Relaxed structures from a DFT study of interstitial H near the interface of amorphous Al2O3 on amorphous InGa3Zn2O8

They can include metastable forms and reference structures, such as a clean host or a free molecule. Learned potentials proposed many of the starting structures, and made any amorphous part.

A periodic cell (Al52Ga30HIn10O158Zn20, charge -1), relaxed in r2SCAN:
271
Lattice="11 0 0 0 11 0 0 0 25.3497" pbc="T T T"
Ga 8.445 3.954 0.199
O 7.877 9.442 0.287
In 2.54 3.917 0.387
O 5.704 7.087 0.643
Zn 3.579 0.785 0.659
O 10.873 10.668 0.667
Zn 7.603 0.459 0.858
Ga 5.613 5.163 0.988
Ga 3.546 7.239 0.998
Ga 9.599 9.316 1.007
O 9.046 5.538 1.093
O 5.831 3.163 1.173
O 3.755 5.388 1.242
O 1.64 7.73 1.184
In 0.066 6.306 1.354
Zn 1.474 9.821 1.498
O 8.94 2.855 1.6
O 3.067 2.396 1.67
Zn 10.891 2.937 1.688
O 3.285 10.3 1.826
O 6.177 0.361 2.191
O 9.839 7.918 2.322
O 8.903 10.731 2.322
O 0.751 4.535 2.364
O 0.718 1.408 2.51
Ga 5.871 2.097 2.651
Zn 8.335 6.449 2.733
O 4.009 7.851 2.72
O 6.003 5.486 2.837
O 7.241 8.024 3.107
Ga 10.324 0.492 3.268
Ga 2.377 1.933 3.332
Zn 8.602 3.646 3.302
Ga 5.635 7.26 3.389
Ga 3.832 10.038 3.523
In 7.228 10.051 3.515
O 0.343 9.897 3.607
O 4.509 2.58 3.846
Zn 4.602 4.563 3.798
O 0.85 6.782 3.823
O 7.18 2.447 3.928
Ga 10.663 8.191 3.97
Ga 1.206 4.867 4.117
Zn 2.72 7.22 4.117
O 2.883 0.469 4.313
O 8.659 5.256 4.279
O 9.846 1.934 4.421
O 5.384 9.829 4.476
O 1.722 3.053 4.643
O 3.045 5.346 4.662
O 2.923 8.922 4.984
Zn 1.559 10.345 5.091
O 8.5 10.724 5.061
O 5.201 7.251 5.206
Ga 8.167 1.576 5.265
Ga 5.299 2.484 5.532
O 5.778 4.28 5.61
O 9.998 8.083 5.66
Zn 10.575 3.009 5.907
O 0.434 4.778 5.864
Ga 4.544 8.838 5.981
O 6.503 1.234 6.156
In 7.694 5.018 6.172
Zn 4.696 5.845 6.365
In 2.352 3.893 6.547
O 8.605 2.951 6.556
Zn 10.647 6.398 6.602
In 9.044 9.612 6.738
O 0.597 10.347 6.729
O 3.925 2.437 6.788
O 4.431 10.432 7.028
O 7.021 9.204 7.282
Ga 6.207 10.84 7.341
O 0.862 2.491 7.457
O 9.06 5.823 7.464
O 1.226 7.092 7.522
Zn 1.607 0.692 7.619
O 6.222 5.999 7.647
O 3.555 5.114 7.756
O 4.149 8.035 7.79
Ga 0.812 8.805 7.797
O 8.836 0.317 8.092
Ga 4.388 1.917 8.477
In 7.944 2.236 8.502
O 10.065 8.937 8.523
O 6.053 1.133 8.735
Zn 2.805 6.729 8.69
Ga 3.805 9.751 8.714
In 6.125 7.813 8.775
O 3.072 0.743 8.912
Ga 5.38 4.84 8.936
O 1.995 9.467 8.993
Ga 0.307 2.716 9.237
O 7.056 4.011 9.163
Zn 8.713 5.132 9.207
O 9.587 3.234 9.533
O 4.451 3.304 9.67
O 5.399 9.651 9.701
O 0.179 0.903 9.829
O 1.571 3.949 9.815
Ga 9.556 10.923 9.783
Ga 9.457 7.923 9.932
O 4.824 6.307 9.973
O 7.733 7.346 10
Zn 1.827 0.015 10.348
O 10.009 6.232 10.355
Zn 6.258 0.186 10.571
O 8.154 0.968 10.589
O 2.077 6.924 10.626
Ga 3.038 3.359 10.827
O 9.771 9.472 11.023
In 0.707 5.412 11.137
O 2.951 9.829 11.347
O 2.442 1.766 11.543
In 9.109 2.555 11.647
Zn 7.851 6.273 11.716
Ga 4.442 6.354 11.769
Ga 2.199 8.289 11.889
O 10.971 3.501 11.972
O 5.305 1.014 12.063
O 3.517 4.673 12.05
O 8.229 4.436 12.167
O 6.094 6.851 12.43
Zn 3.641 0.201 12.505
O 10.28 1.078 12.849
Ga 1.057 1.561 12.797
Ga 9.858 9.083 12.86
O 3.506 7.465 12.97
O 8.531 7.786 12.982
O 0.644 8.318 13.004
O 0.607 5.628 13.266
Ga 6.185 1.844 13.399
O 1.947 0.079 13.509
Ga 6.77 8.203 13.533
O 8.025 2.099 13.637
O 5.989 3.654 13.68
Al 0.055 4.035 13.677
Zn 4.114 4.116 13.756
Al 7.833 4.055 13.844
O 6.617 10.003 13.765
O 1.295 2.851 14.072
Al 0.728 7.036 14.262
O 9.741 9.996 14.453
Ga 9.468 0.919 14.595
O 9.565 4.006 14.609
O 7.523 5.57 14.8
Al 3.774 7.478 14.806
O 4.242 5.682 15.011
O 5.542 1.33 15.114
O 5.811 7.588 15.088
O 3.412 9.289 15.063
Al 2.043 10.458 15.124
O 2.123 6.759 15.246
O 10.383 7.25 15.342
Al 6.521 10.819 15.295
O 3.328 3.405 15.495
Al 5.91 5.764 15.628
Al 8.821 6.458 15.714
Al 1.485 2.486 15.838
O 8.106 0.349 15.91
O 10.584 1.882 15.905
Al 2.592 5.104 15.871
O 2.341 0.937 16.028
Al 10.005 8.964 15.958
O 0.738 9.626 16.026
O 0.894 4.258 16.14
O 8.32 8.18 16.073
Al 4.839 2.675 16.153
Al 9.901 3.557 16.407
O 5.875 4.098 16.49
O 5.803 9.783 16.501
Al 6.655 8.192 16.722
Al 4.135 9.349 16.699
O 8.184 2.847 16.942
O 9.069 5.164 16.929
O 4.126 7.636 16.973
O 6.76 6.348 17.181
Al 7.412 4.395 17.36
Al 8.078 1.19 17.474
O 4.402 1.909 17.643
O 2.739 5.296 17.61
O 2.983 10.169 17.623
O 1.645 2.505 17.798
Al 1.236 9.591 17.753
Al 2.777 0.992 17.9
Al 2.981 6.97 18.126
O 10.29 9.082 18.07
Al 1.282 4.322 18.214
O 1.503 7.923 18.206
O 6.651 0.586 18.322
O 10.394 3.434 18.256
O 6.998 8.528 18.441
O 9.48 0.792 18.48
O 1.013 0.179 18.566
Al 0.043 1.782 18.566
O 0.217 5.698 18.576
Al 7.378 6.825 18.914
Al 9.583 5.03 19.013
Al 10.874 7.396 18.953
O 7.654 4.727 19.087
O 9.113 6.842 19.115
Al 5.232 1.51 19.179
Al 9.59 10.218 19.321
Al 6.516 10.03 19.376
O 4.87 9.308 19.618
O 3.5 0.879 19.657
O 3.582 6.808 19.751
O 1.985 4.22 19.991
O 6.075 6.398 20.028
O 6.074 2.864 20.082
O 8.104 10.068 20.225
O 0.599 1.851 20.28
Al 1.175 0.104 20.444
Al 6.248 4.669 20.489
O 2.264 9.666 20.524
O 5.803 0.41 20.6
Al 5.05 7.786 20.61
Al 3.074 5.44 20.719
O 0.34 7.423 20.662
O 10.625 10.259 20.709
Al 3.929 10.409 20.672
O 9.873 4.734 20.79
Al 1.458 3.032 21.21
O 4.499 4.558 21.287
Al 6.617 1.77 21.438
Al 1.923 8.079 21.475
Al 0.238 5.801 21.604
O 6.421 8.505 21.555
O 8.323 2.203 21.899
O 2.018 6.206 21.882
O 3.777 8.192 21.872
Al 7.764 9.484 21.874
Al 8.875 3.948 22.044
O 7.32 4.816 21.975
O 1.23 0.292 22.248
O 2.869 2.44 22.157
O 0.629 3.981 22.405
Al 10.816 10.069 22.498
O 4.058 10.887 22.488
Al 4.268 3.427 22.633
O 9.275 9.001 22.671
O 5.751 2.465 22.812
O 7.189 10.985 22.839
Al 2.663 0.86 23.001
O 0.994 8.71 22.951
O 10.334 6.112 23.092
O 5.264 6.298 23.242
Al 8.476 1.195 23.398
Al 6.835 5.736 23.436
Al 4.436 7.771 23.432
O 10.071 0.46 23.605
Al 5.485 10.723 23.566
Al 9.529 7.532 23.67
O 9.259 3.885 23.816
Al 0.008 4.289 24.007
O 7.822 7.109 24.057
O 5.524 9.055 24.145
O 4.155 3.529 24.386
O 2.128 0.966 24.639
O 3.114 7.62 24.559
Al 5.803 2.587 24.742
Al 1.405 8.261 24.68
O 7.632 1.851 24.808
O 6.773 4.556 24.819
O 5.156 0.869 24.858
Al 0.348 0.957 24.865
O 0.256 2.734 25.075
O 1.045 5.237 25.068
O 10.507 8.043 25.071
Al 6.766 8.178 25.1
H 1.877 9.741 25.094

A periodic cell (Al52Ga30HIn10O158Zn20, charge -1), relaxed in r2SCAN:
271
Lattice="11 0 0 0 11 0 0 0 25.3497" pbc="T T T"
Ga 8.416 3.801 0.2
O 7.817 9.331 0.153
O 0.23 9.923 0.238
In 2.608 4.01 0.481
Zn 7.434 0.247 0.646
Zn 3.621 0.677 0.686
H 4.867 8.208 0.718
O 6.698 6.752 0.903
Ga 9.529 9.096 0.856
O 3.798 5.642 1.049
Ga 3.441 7.553 1.002
Ga 5.63 5.246 1.071
O 9.132 5.307 1.075
O 5.836 3.259 1.234
In 0.045 6.202 1.227
O 1.518 7.787 1.182
O 9.013 2.743 1.628
O 3.024 2.319 1.677
Zn 10.961 2.878 1.678
O 0.366 0.967 1.761
O 3.223 10.123 1.756
Zn 1.36 9.765 1.893
O 8.903 10.533 2.099
O 6.217 0.389 2.195
O 9.781 7.773 2.227
O 0.902 4.452 2.278
Zn 8.107 6.502 2.377
Ga 6.009 2.134 2.648
O 3.876 7.828 2.944
O 5.818 5.51 2.981
Ga 10.203 0.378 3.101
Zn 8.655 3.766 3.176
Ga 2.769 1.984 3.447
O 7.216 7.992 3.364
Ga 3.767 9.82 3.484
In 7.182 10.019 3.481
Ga 5.568 7.279 3.554
O 0.256 9.796 3.566
O 0.828 6.702 3.823
O 4.597 2.522 3.899
O 7.263 2.528 3.938
Ga 10.544 8.033 3.905
Zn 4.61 4.551 4.008
O 2.757 0.32 4.132
Ga 1.198 4.803 4.073
O 8.627 5.344 4.147
O 9.989 1.815 4.281
Zn 2.648 7.165 4.378
O 5.312 9.805 4.469
O 1.716 2.944 4.575
O 2.983 5.245 4.754
O 8.564 10.697 4.923
Zn 1.447 10.338 5.087
Ga 8.267 1.549 5.177
O 2.816 8.918 5.151
O 5.084 7.254 5.354
Ga 5.423 2.453 5.603
O 9.98 8.016 5.627
O 5.837 4.26 5.697
Zn 10.685 2.85 5.838
O 0.423 4.681 5.807
O 6.607 1.16 6.105
In 7.792 5.01 6.057
Ga 4.488 8.887 6.056
O 8.718 2.886 6.473
In 2.365 3.88 6.546
Zn 4.754 5.833 6.526
Zn 10.682 6.337 6.564
In 9.074 9.604 6.675
O 0.436 10.329 6.676
O 3.977 2.441 6.762
O 4.484 10.466 7.076
O 7.06 9.191 7.265
O 0.929 2.425 7.434
O 9.098 5.749 7.423
Ga 6.274 10.834 7.389
O 1.255 7.069 7.463
Zn 1.522 0.55 7.746
O 6.276 5.992 7.739
Ga 0.784 8.767 7.729
O 3.514 5.101 7.788
O 4.132 8.076 7.912
O 8.826 0.29 8.078
Ga 4.416 1.945 8.471
In 8.026 2.251 8.463
O 10.057 8.879 8.478
O 6.107 1.201 8.698
Zn 2.799 6.711 8.715
In 6.138 7.842 8.805
O 1.944 9.638 8.818
Ga 3.819 9.811 8.781
O 3.127 0.777 8.954
Ga 5.49 4.838 9.051
Ga 0.355 2.724 9.199
O 7.137 3.985 9.219
Zn 8.749 5.144 9.2
O 9.65 3.244 9.518
O 4.49 3.318 9.686
O 5.475 9.727 9.689
O 0.203 0.894 9.753
O 1.587 3.946 9.833
Ga 9.56 10.934 9.776
Ga 9.475 7.923 9.926
O 4.856 6.3 10.028
O 7.747 7.359 10.015
O 10.028 6.23 10.335
Zn 1.845 0.065 10.372
Zn 6.314 0.264 10.563
O 8.2 1.014 10.575
O 2.029 6.94 10.601
Ga 3.058 3.357 10.834
O 9.792 9.485 10.997
In 0.693 5.389 11.182
O 2.978 9.792 11.237
O 2.448 1.747 11.519
In 9.155 2.604 11.66
Zn 7.856 6.303 11.73
Ga 4.462 6.356 11.817
Ga 2.19 8.287 11.874
O 5.317 1.024 12.06
O 10.983 3.538 12.073
O 3.523 4.674 12.062
O 8.207 4.46 12.15
Zn 3.671 0.156 12.465
O 6.105 6.872 12.467
O 10.288 1.038 12.813
Ga 1.063 1.518 12.78
Ga 9.863 9.123 12.849
O 3.503 7.499 12.966
O 8.534 7.826 12.98
O 0.642 8.347 12.991
O 0.659 5.659 13.286
Ga 6.197 1.845 13.409
O 1.984 0.018 13.467
O 8.04 2.103 13.622
Ga 6.778 8.23 13.561
O 5.998 3.658 13.678
Al 0.17 4.067 13.847
Zn 4.119 4.102 13.766
Al 7.837 4.083 13.832
O 6.603 10.028 13.784
O 1.391 2.778 14.015
Al 0.731 7.078 14.268
O 9.721 10.017 14.453
Ga 9.455 0.935 14.579
O 9.545 4.025 14.593
O 7.515 5.594 14.805
Al 3.78 7.517 14.818
O 4.227 5.707 14.99
O 5.539 1.347 15.123
O 5.804 7.611 15.109
O 3.446 9.315 15.093
Al 2.069 10.467 15.119
O 2.126 6.831 15.26
O 10.373 7.279 15.338
Al 6.507 10.832 15.322
O 3.335 3.428 15.505
Al 5.895 5.791 15.628
Al 8.815 6.482 15.715
Al 1.526 2.516 15.79
O 0.868 4.308 15.814
Al 2.564 5.141 15.824
O 8.093 0.375 15.917
O 10.585 1.912 15.863
O 2.345 0.958 16.012
Al 9.995 8.992 15.959
O 0.737 9.646 16.007
O 8.312 8.2 16.093
Al 4.837 2.691 16.164
Al 9.854 3.558 16.369
O 5.857 4.125 16.484
O 5.806 9.791 16.531
Al 6.656 8.207 16.762
Al 4.14 9.357 16.757
O 9.059 5.185 16.933
O 8.162 2.873 16.951
O 4.106 7.636 16.996
O 6.743 6.361 17.194
Al 7.382 4.426 17.363
Al 8.038 1.209 17.489
O 2.664 5.296 17.571
O 2.959 10.206 17.614
O 4.401 1.934 17.657
O 1.652 2.583 17.735
Al 1.221 9.627 17.738
Al 2.773 1.028 17.888
Al 2.934 6.966 18.119
O 10.279 9.129 18.069
O 10.435 3.482 18.169
O 1.489 7.968 18.227
Al 1.315 4.338 18.342
O 6.634 0.608 18.358
O 9.484 0.845 18.44
O 1.005 0.222 18.541
Al 0.037 1.816 18.503
O 6.961 8.518 18.492
O 0.244 5.736 18.578
Al 9.584 5.057 18.929
Al 7.355 6.816 18.953
Al 10.855 7.439 18.958
O 7.62 4.763 19.09
O 9.105 6.858 19.082
Al 5.238 1.536 19.203
Al 9.584 10.291 19.313
O 4.745 9.346 19.541
Al 6.473 9.977 19.505
O 3.439 0.948 19.66
O 3.562 6.769 19.731
O 2.037 4.241 20.056
O 6.051 6.412 20.094
O 0.604 1.914 20.207
O 6.037 2.877 20.162
O 8.113 10.206 20.219
Al 1.155 0.163 20.436
Al 6.252 4.665 20.533
Al 4.982 7.832 20.536
O 5.725 0.42 20.608
O 9.92 4.689 20.65
O 2.242 9.726 20.604
O 0.288 7.476 20.678
O 10.602 10.336 20.715
Al 3.915 10.493 20.656
Al 3.066 5.504 20.831
Al 1.46 3.009 21.226
O 6.393 8.729 21.301
Al 6.676 1.715 21.524
O 4.493 4.658 21.477
Al 0.18 5.789 21.533
Al 1.834 8.152 21.54
O 8.352 2.365 21.893
O 1.916 6.255 21.923
O 3.756 8.101 21.864
Al 7.733 9.643 21.875
O 7.294 4.885 22.01
Al 8.967 4.201 22.083
O 1.137 0.441 22.231
O 2.828 2.431 22.241
O 0.588 3.975 22.375
Al 10.73 10.231 22.539
O 4.017 10.901 22.497
Al 4.244 3.379 22.686
O 9.22 9.094 22.668
O 7.157 0.16 22.762
O 5.72 2.436 22.846
O 9.923 5.95 22.791
Al 2.598 0.812 23.045
O 0.874 8.865 22.981
Al 8.72 1.637 23.492
Al 6.712 5.723 23.479
Al 9.391 7.476 23.459
Al 4.274 7.941 23.518
Al 5.496 10.82 23.528
O 10.087 0.54 23.825
O 9.388 3.545 23.849
O 5.218 6.514 23.788
O 7.718 7.134 23.819
O 5.553 9.126 24.026
Al 0.155 3.957 24.051
O 4.135 3.491 24.441
O 2.847 8.067 24.513
O 2.174 0.546 24.699
O 6.79 4.413 24.713
Al 1.098 8.435 24.736
Al 5.825 2.647 24.759
O 5.227 0.874 24.93
O 7.623 1.894 24.875
O 10.358 7.703 24.934
O 1.028 5.168 24.973
Al 6.663 8.033 25.011
O 0.578 2.599 25.093
Al 0.461 0.768 25.218

A periodic cell (Al52Ga30HIn10O158Zn20, net moment 1 μB), relaxed in r2SCAN:
271
Lattice="11 0 0 0 11 0 0 0 25.3497" pbc="T T T"
Ga 8.366 3.841 0.218
O 7.892 9.36 0.209
O 0.311 9.911 0.3
In 2.47 3.926 0.399
Zn 3.622 0.965 0.567
Zn 7.58 0.312 0.699
H 3.608 9.572 0.796
O 5.865 7.127 0.928
Ga 5.588 5.19 0.969
Ga 9.593 9.074 0.953
O 3.713 5.441 1.129
Ga 3.177 7.186 1.056
O 5.755 3.141 1.195
O 8.878 5.421 1.155
In 10.878 6.135 1.208
O 1.391 7.623 1.172
O 3.365 10.187 1.513
O 8.986 2.776 1.604
O 2.923 2.353 1.68
Zn 10.927 2.845 1.725
O 0.314 0.95 1.77
Zn 1.405 10.237 1.966
O 6.26 0.312 2.138
O 8.963 10.545 2.114
O 0.782 4.461 2.303
O 9.835 7.758 2.336
Ga 6.034 2.049 2.615
O 3.893 7.898 2.662
O 5.98 5.409 2.822
Zn 8.299 6.387 2.813
Ga 5.617 7.235 3.11
Ga 10.171 0.366 3.247
Zn 8.709 3.623 3.288
O 7.262 7.965 3.26
Ga 3.85 9.759 3.392
Ga 2.812 2.01 3.463
In 7.277 9.997 3.468
O 0.32 9.838 3.598
O 2.657 0.204 3.71
O 4.628 2.431 3.878
O 7.261 2.424 3.929
O 1.032 6.73 3.882
Ga 10.754 8.045 3.93
Zn 4.78 4.507 3.957
Ga 1.264 4.81 4.061
O 9.975 1.934 4.255
O 8.736 5.2 4.303
Zn 2.867 7.112 4.43
O 5.388 9.852 4.361
O 1.729 2.892 4.587
O 3.096 5.146 4.656
O 8.725 10.713 4.858
O 5.016 7.217 5.001
O 2.973 8.958 5.004
Zn 1.587 10.323 5.093
Ga 8.29 1.537 5.232
Ga 5.473 2.396 5.595
O 5.896 4.206 5.64
O 10.08 8.001 5.618
O 0.526 4.707 5.798
Zn 10.692 2.928 5.875
Ga 4.683 8.88 5.937
O 6.661 1.103 6.12
In 7.824 4.978 6.212
Zn 4.842 5.898 6.356
O 8.748 2.869 6.511
In 2.44 3.877 6.537
Zn 10.77 6.334 6.594
O 3.998 2.39 6.722
In 9.108 9.542 6.654
O 0.605 10.319 6.691
O 4.562 10.472 6.971
O 7.055 9.121 7.096
O 0.939 2.494 7.441
O 9.216 5.737 7.482
O 1.372 7.065 7.452
Ga 6.351 10.792 7.459
O 6.342 6.022 7.581
Zn 1.515 0.643 7.732
O 3.689 5.107 7.708
O 4.258 8.048 7.715
Ga 0.875 8.758 7.767
O 8.74 0.207 8.057
Ga 4.417 1.912 8.446
In 8.018 2.237 8.488
O 10.127 8.886 8.468
Ga 3.87 9.782 8.623
O 6.109 1.2 8.71
Zn 2.931 6.731 8.671
In 6.215 7.809 8.739
O 3.129 0.714 8.885
Ga 5.438 4.834 8.89
O 2.067 9.452 8.941
O 7.121 4.032 9.08
Ga 0.358 2.751 9.22
Zn 8.789 5.157 9.254
O 9.634 3.232 9.529
O 5.542 9.728 9.539
O 4.489 3.301 9.64
O 0.235 0.863 9.67
Ga 9.573 10.909 9.743
O 1.63 3.966 9.795
O 4.878 6.319 9.906
O 7.82 7.276 9.946
Ga 9.538 7.907 9.917
Zn 1.887 0.016 10.342
O 10.149 6.247 10.331
O 8.208 0.998 10.547
Zn 6.295 0.256 10.564
O 2.252 6.927 10.665
Ga 3.086 3.346 10.811
O 9.797 9.474 10.989
In 0.82 5.427 11.157
O 3.012 9.839 11.337
O 2.436 1.764 11.516
In 9.126 2.591 11.644
Zn 7.794 6.31 11.721
Ga 4.362 6.409 11.695
Ga 2.211 8.335 11.918
O 5.312 1.059 12.041
O 10.998 3.526 11.966
O 3.513 4.689 12.024
O 8.232 4.48 12.151
O 6.032 6.931 12.361
Zn 3.659 0.224 12.515
O 10.281 1.101 12.832
Ga 1.061 1.585 12.795
Ga 9.837 9.101 12.84
O 3.488 7.492 12.998
O 8.481 7.834 12.956
O 0.633 8.338 12.993
O 0.641 5.649 13.278
Ga 6.177 1.892 13.392
O 1.952 0.096 13.501
Ga 6.714 8.249 13.504
O 8.022 2.137 13.623
O 5.985 3.703 13.664
Al 0.057 4.062 13.675
Al 7.828 4.1 13.83
Zn 4.109 4.176 13.751
O 6.566 10.046 13.754
O 1.282 2.864 14.078
Al 0.72 7.064 14.269
O 9.716 10.026 14.43
Ga 9.451 0.95 14.581
O 9.558 4.047 14.602
O 7.507 5.613 14.793
Al 3.751 7.512 14.817
O 4.216 5.719 15.026
O 5.52 1.375 15.101
O 5.78 7.626 15.079
O 3.376 9.317 15.086
Al 2.014 10.491 15.127
O 2.102 6.804 15.278
O 10.351 7.288 15.322
Al 6.488 10.858 15.287
O 3.308 3.443 15.496
Al 5.89 5.801 15.62
Al 8.792 6.501 15.721
Al 1.477 2.522 15.844
O 8.079 0.381 15.901
O 10.558 1.908 15.903
Al 2.576 5.143 15.89
Al 9.973 9.002 15.935
O 2.32 0.964 16.04
O 0.702 9.668 16.036
O 0.884 4.29 16.143
O 8.293 8.222 16.087
Al 4.814 2.711 16.15
Al 9.878 3.583 16.396
O 5.852 4.134 16.476
O 5.769 9.828 16.5
Al 6.615 8.231 16.719
Al 4.101 9.387 16.714
O 9.04 5.197 16.936
O 8.156 2.884 16.951
O 4.12 7.679 17.02
O 6.728 6.389 17.175
Al 7.372 4.43 17.36
Al 8.054 1.221 17.465
O 4.386 1.957 17.649
O 2.721 5.332 17.634
O 2.964 10.21 17.66
O 1.626 2.533 17.811
Al 1.204 9.629 17.765
Al 2.762 1.035 17.914
O 10.267 9.117 18.105
O 10.38 3.467 18.225
Al 1.256 4.359 18.22
Al 2.964 7.005 18.165
O 1.49 7.971 18.238
O 6.62 0.638 18.326
O 6.925 8.567 18.445
O 9.437 0.812 18.494
O 0.975 0.198 18.601
Al 0.007 1.807 18.556
O 0.2 5.749 18.579
Al 7.33 6.863 18.919
Al 9.55 5.072 18.952
Al 10.84 7.449 18.956
O 7.58 4.802 19.084
O 9.074 6.884 19.097
Al 5.216 1.584 19.197
Al 9.532 10.237 19.346
Al 6.468 10.092 19.357
O 3.492 0.951 19.668
O 4.841 9.363 19.711
O 3.539 6.844 19.811
O 1.958 4.26 20.029
O 6.02 2.952 20.115
O 6.052 6.484 20.104
O 8.031 10.049 20.237
O 0.547 1.877 20.273
Al 1.071 0.132 20.482
Al 6.226 4.736 20.513
O 5.808 0.499 20.623
O 2.219 9.738 20.622
O 9.856 4.712 20.679
O 0.282 7.502 20.681
Al 4.986 7.845 20.695
Al 3.883 10.505 20.682
Al 3.005 5.498 20.798
O 10.524 10.303 20.773
Al 1.397 3.046 21.203
O 4.446 4.65 21.416
Al 6.637 1.869 21.458
Al 0.128 5.826 21.528
Al 1.828 8.134 21.555
O 6.301 8.568 21.743
O 1.88 6.234 21.937
Al 7.686 9.549 21.905
O 8.319 2.343 21.958
O 7.249 4.896 22.033
O 3.675 8.153 21.969
Al 8.937 4.224 22.139
O 2.773 2.433 22.215
O 1.093 0.367 22.287
O 0.507 3.968 22.38
O 4.017 10.915 22.503
Al 10.713 10.142 22.584
Al 4.192 3.401 22.654
O 9.187 9.038 22.708
O 5.706 2.502 22.829
O 9.875 6.026 22.776
O 7.197 0.067 22.877
Al 2.569 0.819 23.026
O 0.908 8.804 23.069
Al 8.511 1.335 23.436
Al 6.633 5.751 23.468
Al 9.315 7.463 23.545
Al 5.483 10.756 23.538
O 5.065 6.387 23.649
Al 4.287 7.915 23.572
O 10.018 0.463 23.863
O 9.308 3.769 23.921
Al 0.069 3.965 24.044
O 7.656 7.082 24.039
O 5.446 9.132 24.276
O 4.062 3.451 24.42
O 2.141 0.604 24.694
Al 5.788 2.621 24.736
O 6.681 4.512 24.809
O 2.979 8.125 24.768
Al 1.083 8.405 24.834
O 5.202 0.882 24.864
O 7.6 1.914 24.853
O 0.947 5.174 24.964
O 10.299 7.722 24.995
O 0.511 2.603 25.09
Al 6.697 8.152 25.116
Al 0.397 0.77 25.175
